Relaxed structures from a DFT study of Ti on Si's site at the 30° Shockley partial in Si (Fd-3m)

They can include metastable forms and reference structures, such as a clean host or a free molecule. Learned potentials proposed many of the starting structures, and made any amorphous part.

The defect in the perfect supercell (Si575Ti, charge +2), relaxed in r2SCAN:
576
Lattice="20.0042 -18.8602 0 20.0042 18.8602 0 0 0 15.3993" pbc="T T T"
Si 20.005 -16.5 0
Si 22.227 -15.718 0.001
Si 15.558 -13.356 0
Si 22.226 -13.358 0
Si 17.781 -12.574 0.001
Si 24.448 -12.576 0.001
Si 11.113 -10.214 -0.001
Si 17.781 -10.214 -0.001
Si 24.449 -10.215 -0.001
Si 13.335 -9.431 0
Si 20.003 -9.432 0
Si 26.671 -9.432 0.001
Si 13.336 -7.071 -0.001
Si 26.649 -7.07 0.013
Si 8.891 -6.287 0
Si 15.557 -6.288 0
Si 22.223 -6.288 0
Si 28.864 -6.284 0.02
Si 8.891 -3.928 -0.001
Si 15.558 -3.929 -0.001
Si 22.225 -3.927 -0.001
Si 28.891 -3.923 0
Si 35.566 -3.925 0.003
Si 4.445 -3.144 0.001
Si 11.113 -3.144 0
Si 17.78 -3.146 0
Si 24.447 -3.144 0.001
Si 31.104 -3.111 0.022
Si 4.446 -0.785 -0.001
Si 11.114 -0.785 -0.001
Si 17.782 -0.787 -0.001
Si 24.448 -0.783 -0.001
Si 31.107 -0.758 0.016
Si 37.789 -0.782 0
Si 0.002 0 0.002
Si 6.668 -0.002 0.001
Si 13.335 -0.002 0
Si 20.003 -0.002 0
Si 26.67 0.001 0.001
Si 33.339 0.002 0.002
Si 6.668 2.357 -0.001
Si 13.337 2.357 -0.001
Si 20.005 2.358 -0.001
Si 26.672 2.361 -0.001
Si 33.34 2.361 0
Si 8.89 3.139 0.001
Si 15.559 3.138 0
Si 22.226 3.142 0.001
Si 28.893 3.147 0.001
Si 35.563 3.145 0.001
Si 8.889 5.498 -0.001
Si 15.561 5.496 -0.001
Si 22.227 5.502 -0.001
Si 28.894 5.506 -0.001
Si 11.113 6.282 0.001
Si 17.782 6.283 0.001
Si 24.449 6.286 0.001
Si 31.116 6.287 0
Si 11.112 8.641 0.002
Si 17.784 8.643 0
Si 24.45 8.646 -0.001
Si 13.346 9.395 0.015
Si 20.005 9.428 0.001
Si 26.672 9.431 0
Si 20.01 11.789 0
Si 26.674 11.79 -0.001
Si 15.593 12.575 0.015
Si 22.23 12.572 0.001
Si 22.228 14.933 -0.001
Si 17.784 15.717 0.002
Si 13.407 11.737 0.111
Si 18.892 -15.718 1.926
Si 18.892 -13.358 1.924
Si 25.561 -13.358 1.924
Si 14.446 -12.572 1.926
Si 21.114 -12.575 1.926
Si 14.447 -10.213 1.924
Si 21.114 -10.215 1.924
Si 27.783 -10.216 1.924
Si 10.001 -9.43 1.925
Si 16.669 -9.431 1.925
Si 23.335 -9.432 1.926
Si 10.003 -7.071 1.923
Si 16.669 -7.071 1.923
Si 23.325 -7.071 1.929
Si 30.004 -7.074 1.925
Si 12.224 -6.287 1.925
Si 18.89 -6.289 1.925
Si 25.542 -6.286 1.934
Si 5.558 -3.927 1.924
Si 12.225 -3.928 1.924
Si 18.892 -3.93 1.923
Si 25.557 -3.926 1.926
Si 32.23 -3.924 1.926
Si 7.779 -3.144 1.925
Si 14.446 -3.145 1.925
Si 21.113 -3.145 1.925
Si 27.78 -3.141 1.926
Si 34.452 -3.142 1.927
Si 1.114 -0.783 1.925
Si 7.78 -0.785 1.924
Si 14.447 -0.786 1.923
Si 21.115 -0.785 1.924
Si 27.78 -0.78 1.927
Si 34.452 -0.782 1.925
Si 3.335 -0.001 1.926
Si 10.002 -0.003 1.926
Si 16.67 -0.004 1.925
Si 23.336 -0.001 1.925
Si 29.997 0.02 1.938
Si 36.674 0 1.926
Si 3.335 2.36 1.924
Si 10.003 2.356 1.924
Si 16.672 2.355 1.924
Si 23.338 2.359 1.924
Si 30.002 2.374 1.93
Si 36.674 2.36 1.924
Si 5.557 3.142 1.926
Si 12.225 3.139 1.926
Si 18.892 3.141 1.925
Si 25.56 3.144 1.926
Si 32.228 3.146 1.926
Si 12.226 5.497 1.925
Si 18.894 5.501 1.924
Si 25.561 5.504 1.924
Si 32.229 5.505 1.924
Si 7.779 6.285 1.925
Si 14.453 6.265 1.933
Si 21.115 6.285 1.925
Si 27.782 6.289 1.925
Si 14.457 8.619 1.936
Si 21.117 8.645 1.924
Si 27.784 8.648 1.924
Si 10.001 9.427 1.926
Si 16.672 9.427 1.926
Si 23.339 9.429 1.926
Si 16.697 11.789 1.936
Si 23.342 11.789 1.924
Si 18.912 12.573 1.934
Si 25.562 12.574 1.925
Si 18.897 14.933 1.926
Si 21.118 15.717 1.926
Si 32.225 -6.284 1.95
Si 20.005 -16.501 3.849
Si 15.558 -13.358 3.849
Si 22.227 -13.358 3.849
Si 11.113 -10.213 3.849
Si 17.78 -10.215 3.849
Si 24.449 -10.214 3.849
Si 13.335 -7.071 3.848
Si 26.668 -7.071 3.849
Si 8.892 -6.287 3.85
Si 15.556 -6.288 3.849
Si 28.891 -6.288 3.85
Si 8.892 -3.928 3.849
Si 15.558 -3.929 3.848
Si 22.224 -3.927 3.85
Si 28.894 -3.927 3.848
Si 35.564 -3.927 3.85
Si 17.78 -3.147 3.849
Si 4.447 -0.783 3.85
Si 11.114 -0.786 3.849
Si 17.782 -0.788 3.847
Si 37.786 -0.784 3.849
Si 20.003 -0.002 3.85
Si 6.669 2.359 3.849
Si 13.337 2.356 3.849
Si 20.005 2.358 3.848
Si 33.34 2.361 3.849
Si 22.226 3.142 3.85
Si 8.892 5.502 3.849
Si 22.228 5.502 3.848
Si 24.449 6.287 3.85
Si 11.114 8.644 3.85
Si 24.451 8.647 3.849
Si 13.336 9.427 3.849
Si 26.672 9.432 3.85
Si 26.676 11.791 3.848
Si 22.23 14.933 3.85
Si 22.227 -15.718 3.85
Si 17.78 -12.575 3.85
Si 24.449 -12.575 3.85
Si 13.335 -9.43 3.85
Si 20.002 -9.432 3.85
Si 26.671 -9.431 3.85
Si 19.998 -7.072 3.85
Si 22.217 -6.288 3.853
Si 4.447 -3.143 3.851
Si 11.113 -3.145 3.85
Si 24.446 -3.143 3.851
Si 31.116 -3.14 3.851
Si 24.447 -0.783 3.85
Si 31.115 -0.78 3.851
Si 0 -0.001 3.851
Si 6.669 -0.001 3.851
Si 13.336 -0.003 3.85
Si 26.668 0.002 3.852
Si 33.339 0.001 3.851
Si 26.671 2.362 3.85
Si 8.891 3.142 3.85
Si 15.561 3.132 3.853
Si 35.562 3.143 3.851
Si 28.89 3.152 3.855
Si 15.565 5.489 3.855
Si 28.892 5.51 3.851
Si 11.114 6.284 3.85
Si 17.783 6.283 3.851
Si 31.116 6.288 3.851
Si 17.784 8.644 3.85
Si 20.006 9.427 3.852
Si 13.337 11.789 3.862
Si 20.017 11.788 3.855
Si 15.561 12.573 3.85
Si 22.236 12.573 3.854
Si 17.782 15.716 3.851
Si 18.892 -15.718 5.775
Si 18.892 -13.358 5.774
Si 25.561 -13.358 5.774
Si 14.446 -12.574 5.775
Si 21.114 -12.575 5.775
Si 14.446 -10.214 5.774
Si 21.114 -10.215 5.774
Si 27.783 -10.215 5.774
Si 10.001 -9.429 5.775
Si 16.668 -9.432 5.775
Si 23.336 -9.432 5.775
Si 10.003 -7.07 5.774
Si 16.665 -7.072 5.774
Si 23.334 -7.071 5.774
Si 30.004 -7.071 5.773
Si 12.224 -6.288 5.775
Si 18.885 -6.289 5.775
Si 25.557 -6.287 5.775
Si 32.226 -6.286 5.775
Si 5.559 -3.926 5.774
Si 12.225 -3.929 5.774
Si 18.891 -3.929 5.774
Si 25.56 -3.927 5.774
Si 32.228 -3.926 5.775
Si 7.781 -3.144 5.775
Si 14.447 -3.146 5.775
Si 21.112 -3.144 5.775
Si 27.783 -3.144 5.775
Si 34.451 -3.144 5.776
Si 1.112 -0.784 5.774
Si 7.781 -0.784 5.774
Si 14.448 -0.787 5.773
Si 21.114 -0.784 5.774
Si 27.782 -0.783 5.774
Si 34.451 -0.784 5.774
Si 3.334 -0.001 5.775
Si 10.003 -0.001 5.775
Si 16.671 -0.009 5.775
Si 23.335 0 5.775
Si 30.003 0.003 5.776
Si 36.673 -0.001 5.776
Si 16.675 2.348 5.773
Si 3.335 2.359 5.774
Si 10.004 2.358 5.774
Si 23.337 2.361 5.774
Si 30.005 2.363 5.774
Si 36.674 2.359 5.774
Si 5.557 3.142 5.775
Si 12.226 3.141 5.775
Si 18.893 3.14 5.775
Si 25.558 3.145 5.776
Si 32.227 3.144 5.775
Si 12.226 5.5 5.774
Si 18.896 5.5 5.774
Si 25.56 5.505 5.774
Si 32.228 5.504 5.774
Si 7.779 6.285 5.775
Si 14.448 6.282 5.775
Si 21.117 6.284 5.775
Si 27.78 6.293 5.776
Si 14.448 8.643 5.774
Si 21.119 8.644 5.774
Si 27.783 8.651 5.774
Si 10.001 9.429 5.775
Si 16.67 9.428 5.775
Si 23.34 9.429 5.775
Si 16.673 11.788 5.775
Si 23.349 11.789 5.774
Si 18.896 12.572 5.775
Si 25.568 12.574 5.775
Si 18.895 14.932 5.774
Si 21.117 15.716 5.775
Si 20.005 -16.501 7.699
Si 22.226 -15.718 7.7
Si 15.558 -13.358 7.698
Si 22.227 -13.358 7.699
Si 17.78 -12.575 7.7
Si 24.448 -12.575 7.7
Si 11.113 -10.213 7.699
Si 17.78 -10.215 7.698
Si 24.449 -10.215 7.698
Si 13.335 -9.43 7.7
Si 20.002 -9.432 7.699
Si 26.67 -9.431 7.699
Si 13.335 -7.071 7.699
Si 19.998 -7.072 7.696
Si 26.668 -7.071 7.697
Si 8.893 -6.287 7.701
Si 15.556 -6.288 7.7
Si 22.217 -6.288 7.696
Si 28.892 -6.288 7.699
Si 8.892 -3.928 7.699
Si 15.558 -3.929 7.699
Si 22.224 -3.927 7.698
Si 28.894 -3.927 7.7
Si 35.564 -3.928 7.699
Si 4.447 -3.144 7.7
Si 11.113 -3.145 7.7
Si 17.78 -3.147 7.7
Si 24.446 -3.143 7.698
Si 31.116 -3.141 7.701
Si 4.447 -0.784 7.699
Si 11.114 -0.786 7.698
Si 17.782 -0.788 7.7
Si 24.447 -0.783 7.698
Si 31.115 -0.781 7.699
Si 37.786 -0.784 7.699
Si 0 -0.001 7.7
Si 6.669 -0.001 7.7
Si 13.336 -0.004 7.7
Si 20.003 -0.002 7.7
Si 26.669 0.001 7.699
Si 33.338 0.001 7.7
Si 6.669 2.359 7.699
Si 13.337 2.355 7.698
Si 20.005 2.358 7.699
Si 26.671 2.362 7.698
Si 33.34 2.36 7.699
Si 8.891 3.142 7.7
Si 15.562 3.132 7.696
Si 22.226 3.142 7.701
Si 35.562 3.143 7.7
Si 28.89 3.152 7.696
Si 8.892 5.501 7.698
Si 15.565 5.489 7.691
Si 22.228 5.502 7.7
Si 28.893 5.509 7.697
Si 11.114 6.284 7.7
Si 17.783 6.283 7.699
Si 24.449 6.287 7.701
Si 31.116 6.288 7.7
Si 11.114 8.644 7.698
Si 17.784 8.644 7.698
Si 24.451 8.647 7.7
Si 13.336 9.427 7.701
Si 20.006 9.427 7.699
Si 26.672 9.432 7.701
Si 13.336 11.789 7.685
Si 20.018 11.788 7.692
Si 26.676 11.791 7.7
Si 15.56 12.573 7.701
Si 22.236 12.573 7.697
Si 22.23 14.933 7.699
Si 17.782 15.715 7.7
Si 18.892 -15.718 9.625
Si 18.892 -13.358 9.623
Si 25.561 -13.358 9.623
Si 14.446 -12.573 9.625
Si 21.113 -12.576 9.624
Si 14.447 -10.214 9.623
Si 21.113 -10.216 9.623
Si 27.782 -10.216 9.623
Si 10.001 -9.43 9.625
Si 16.669 -9.431 9.625
Si 23.335 -9.432 9.624
Si 10.003 -7.071 9.624
Si 16.669 -7.072 9.623
Si 23.325 -7.072 9.618
Si 30.004 -7.074 9.622
Si 12.224 -6.287 9.625
Si 18.89 -6.289 9.625
Si 25.541 -6.286 9.614
Si 32.225 -6.286 9.6
Si 5.558 -3.927 9.624
Si 12.225 -3.928 9.624
Si 18.892 -3.93 9.624
Si 25.557 -3.926 9.621
Si 32.23 -3.925 9.623
Si 7.779 -3.145 9.625
Si 14.446 -3.145 9.625
Si 21.113 -3.145 9.625
Si 27.78 -3.142 9.624
Si 34.452 -3.142 9.624
Si 1.114 -0.784 9.623
Si 7.78 -0.785 9.623
Si 14.447 -0.786 9.624
Si 21.115 -0.785 9.624
Si 27.781 -0.781 9.622
Si 34.452 -0.783 9.624
Si 3.335 -0.001 9.625
Si 10.002 -0.003 9.625
Si 16.67 -0.004 9.625
Si 23.336 -0.001 9.625
Si 29.997 0.018 9.615
Si 36.674 0 9.625
Si 3.335 2.359 9.623
Si 10.003 2.356 9.623
Si 16.672 2.355 9.623
Si 23.338 2.359 9.624
Si 30.002 2.373 9.619
Si 36.674 2.359 9.623
Si 5.557 3.142 9.625
Si 12.225 3.138 9.624
Si 18.892 3.14 9.625
Si 25.559 3.144 9.625
Si 32.228 3.146 9.624
Si 12.226 5.496 9.622
Si 18.894 5.501 9.624
Si 25.561 5.504 9.624
Si 32.228 5.505 9.623
Si 7.779 6.284 9.625
Si 14.454 6.264 9.616
Si 21.115 6.285 9.625
Si 27.782 6.289 9.625
Si 14.457 8.617 9.611
Si 21.117 8.645 9.624
Si 27.784 8.648 9.624
Si 10.001 9.427 9.624
Si 16.672 9.427 9.625
Si 23.338 9.429 9.625
Si 16.697 11.789 9.612
Si 23.342 11.789 9.624
Si 18.913 12.572 9.617
Si 25.563 12.574 9.626
Si 18.897 14.933 9.623
Si 21.117 15.716 9.625
Si 13.407 11.734 11.438
Si 20.005 -16.5 11.548
Si 22.227 -15.718 11.549
Si 15.558 -13.356 11.548
Si 22.226 -13.358 11.548
Si 17.781 -12.574 11.55
Si 24.448 -12.576 11.549
Si 11.113 -10.214 11.549
Si 17.781 -10.214 11.548
Si 24.448 -10.215 11.548
Si 13.335 -9.431 11.55
Si 20.003 -9.432 11.55
Si 26.67 -9.432 11.549
Si 13.336 -7.071 11.549
Si 20.002 -7.072 11.549
Si 26.647 -7.07 11.534
Si 15.557 -6.288 11.55
Si 22.223 -6.288 11.549
Si 28.862 -6.285 11.529
Si 8.891 -3.928 11.549
Si 15.558 -3.929 11.548
Si 22.225 -3.927 11.548
Si 28.89 -3.924 11.549
Si 35.565 -3.925 11.547
Si 11.113 -3.145 11.55
Si 17.78 -3.146 11.55
Si 24.447 -3.144 11.549
Si 31.104 -3.114 11.53
Si 4.446 -0.785 11.549
Si 11.114 -0.786 11.549
Si 17.782 -0.787 11.549
Si 24.448 -0.783 11.549
Si 31.108 -0.76 11.535
Si 37.788 -0.782 11.548
Si 0.001 0 11.549
Si 6.668 -0.002 11.55
Si 13.336 -0.002 11.55
Si 20.003 -0.002 11.55
Si 26.67 0.001 11.55
Si 33.34 0.002 11.549
Si 6.668 2.357 11.548
Si 13.337 2.357 11.549
Si 20.005 2.358 11.549
Si 26.672 2.361 11.549
Si 33.34 2.361 11.548
Si 8.89 3.139 11.549
Si 15.56 3.137 11.55
Si 35.563 3.145 11.549
Si 8.889 5.497 11.548
Si 15.561 5.495 11.548
Si 22.227 5.502 11.549
Si 28.894 5.505 11.549
Si 11.113 6.281 11.548
Si 17.782 6.283 11.55
Si 11.112 8.64 11.545
Si 17.784 8.643 11.548
Si 24.45 8.646 11.549
Si 13.346 9.393 11.534
Si 20.005 9.428 11.55
Si 20.01 11.788 11.548
Si 26.674 11.79 11.549
Si 15.592 12.574 11.535
Si 22.228 14.933 11.549
Si 17.783 15.717 11.549
Si 8.891 -6.287 11.55
Si 4.445 -3.144 11.55
Si 22.226 3.142 11.55
Si 28.893 3.147 11.55
Si 24.449 6.286 11.55
Si 31.116 6.287 11.55
Si 26.672 9.431 11.55
Si 22.23 12.572 11.55
Si 18.898 -15.711 13.475
Si 18.895 -13.353 13.473
Si 25.553 -13.368 13.473
Si 14.446 -12.574 13.475
Si 21.117 -12.572 13.475
Si 14.447 -10.214 13.473
Si 21.116 -10.213 13.473
Si 27.769 -10.239 13.473
Si 10.001 -9.43 13.475
Si 16.669 -9.431 13.475
Si 23.338 -9.43 13.475
Si 10.003 -7.071 13.473
Si 16.669 -7.072 13.473
Si 23.336 -7.07 13.473
Si 29.868 -7.122 13.473
Si 12.224 -6.287 13.475
Si 18.89 -6.289 13.475
Si 25.557 -6.286 13.474
Ti 32.226 -6.281 13.474
Si 5.558 -3.927 13.474
Si 12.225 -3.929 13.473
Si 18.892 -3.929 13.473
Si 25.558 -3.926 13.473
Si 32.227 -3.776 13.476
Si 7.779 -3.144 13.475
Si 14.446 -3.145 13.475
Si 21.113 -3.145 13.475
Si 27.78 -3.141 13.475
Si 34.475 -3.115 13.475
Si 1.111 -0.786 13.474
Si 7.78 -0.785 13.473
Si 14.447 -0.786 13.473
Si 21.115 -0.785 13.473
Si 27.782 -0.782 13.474
Si 34.469 -0.761 13.474
Si 3.332 -0.004 13.475
Si 10.002 -0.002 13.475
Si 16.67 -0.004 13.475
Si 23.336 -0.001 13.475
Si 30.003 0.003 13.475
Si 36.687 0.016 13.475
Si 3.331 2.355 13.473
Si 10.003 2.358 13.473
Si 16.672 2.354 13.473
Si 23.338 2.36 13.474
Si 30.005 2.362 13.474
Si 36.681 2.372 13.474
Si 5.552 3.135 13.475
Si 12.225 3.142 13.475
Si 18.892 3.141 13.475
Si 25.559 3.144 13.475
Si 32.228 3.144 13.475
Si 12.226 5.501 13.473
Si 18.894 5.501 13.473
Si 25.561 5.504 13.474
Si 32.229 5.503 13.473
Si 7.769 6.268 13.475
Si 14.449 6.281 13.474
Si 21.115 6.285 13.475
Si 27.782 6.289 13.475
Si 14.453 8.639 13.473
Si 21.117 8.645 13.474
Si 27.784 8.648 13.473
Si 9.984 9.396 13.474
Si 16.672 9.426 13.475
Si 23.338 9.429 13.475
Si 16.676 11.785 13.473
Si 23.342 11.789 13.474
Si 18.896 12.571 13.475
Si 25.563 12.573 13.475
Si 18.892 14.931 13.474
Si 21.114 15.714 13.475
Si 20.002 -7.072 15.398
